Relaxed crystal structures

Hf4AlN2 (Cmcm), relaxed in r2SCAN:
{"group": "Cmcm", "cell": {"a": 3.31, "b": 11.13, "c": 11.482}, "sites": [["Hf", "4a", 0, 0, 0], ["Hf", "4c", 0, 0.4163, 0.25], ["Hf", "8f", 0, 0.2633, 0.6057], ["Al", "4c", 0, 0.1072, 0.25], ["N", "8f", 0, 0.3667, 0.0607]]}

ScThN2 (R-3m), relaxed in r2SCAN:
{"group": "R-3m", "cell": {"a": 3.438, "c": 16.872}, "sites": [["Sc", "3a", 0, 0, 0], ["Th", "3b", 0, 0, 0.5], ["N", "6c", 0, 0, 0.2582]]}

Lu2HfN3 (P-3m1), relaxed in r2SCAN:
{"group": "P-3m1", "cell": {"a": 3.282, "c": 8.086}, "sites": [["Hf", "1a", 0, 0, 0], ["Lu", "2d", "1/3", "2/3", 0.6678], ["N", "2d", "1/3", "2/3", 0.1549], ["N", "1b", 0, 0, 0.5]]}

La2HfN3 (P-3m1), relaxed in r2SCAN:
{"group": "P-3m1", "cell": {"a": 3.459, "c": 9.039}, "sites": [["Hf", "1a", 0, 0, 0], ["La", "2d", "1/3", "2/3", 0.6729], ["N", "2d", "1/3", "2/3", 0.128], ["N", "1b", 0, 0, 0.5]]}

SrLaHf2N4 (R-3m), relaxed in r2SCAN:
{"group": "R-3m", "cell": {"a": 3.34, "c": 35.489}, "sites": [["La", "3a", 0, 0, 0], ["Sr", "3b", 0, 0, 0.5], ["Hf", "6c", 0, 0, 0.2496], ["N", "6c", 0, 0, 0.3835], ["N", "6c", 0, 0, 0.1165]]}

La3HfN4 (R-3m), relaxed in r2SCAN:
{"group": "R-3m", "cell": {"a": 3.532, "c": 36.325}, "sites": [["Hf", "3a", 0, 0, 0], ["La", "3b", 0, 0, 0.5], ["La", "6c", 0, 0, 0.2527], ["N", "6c", 0, 0, 0.3648], ["N", "6c", 0, 0, 0.1217]]}

La2HfN3 (C2/m), relaxed in r2SCAN:
{"group": "C2/m", "cell": {"a": 6.079, "b": 10.487, "c": 6.217, "beta": 108.81}, "sites": [["Hf", "4g", 0, 0.1653, 0], ["La", "2b", 0, 0.5, 0], ["La", "2c", 0, 0, 0.5], ["La", "4h", 0, 0.3348, 0.5], ["N", "4i", 0.2015, 0, 0.2079], ["N", "8j", 0.2567, 0.3168, 0.216]]}

La2HfN3 (P4/nmm), relaxed in r2SCAN:
{"group": "P4/nmm", "origin": 2, "cell": {"a": 3.904, "c": 13.588}, "sites": [["Hf", "2c", 0.25, 0.25, 0.4394], ["La", "2c", 0.25, 0.25, 0.7331], ["La", "2c", 0.25, 0.25, 0.0899], ["N", "2b", 0.75, 0.25, 0.5], ["N", "2c", 0.25, 0.25, 0.289], ["N", "2c", 0.25, 0.25, 0.902]]}
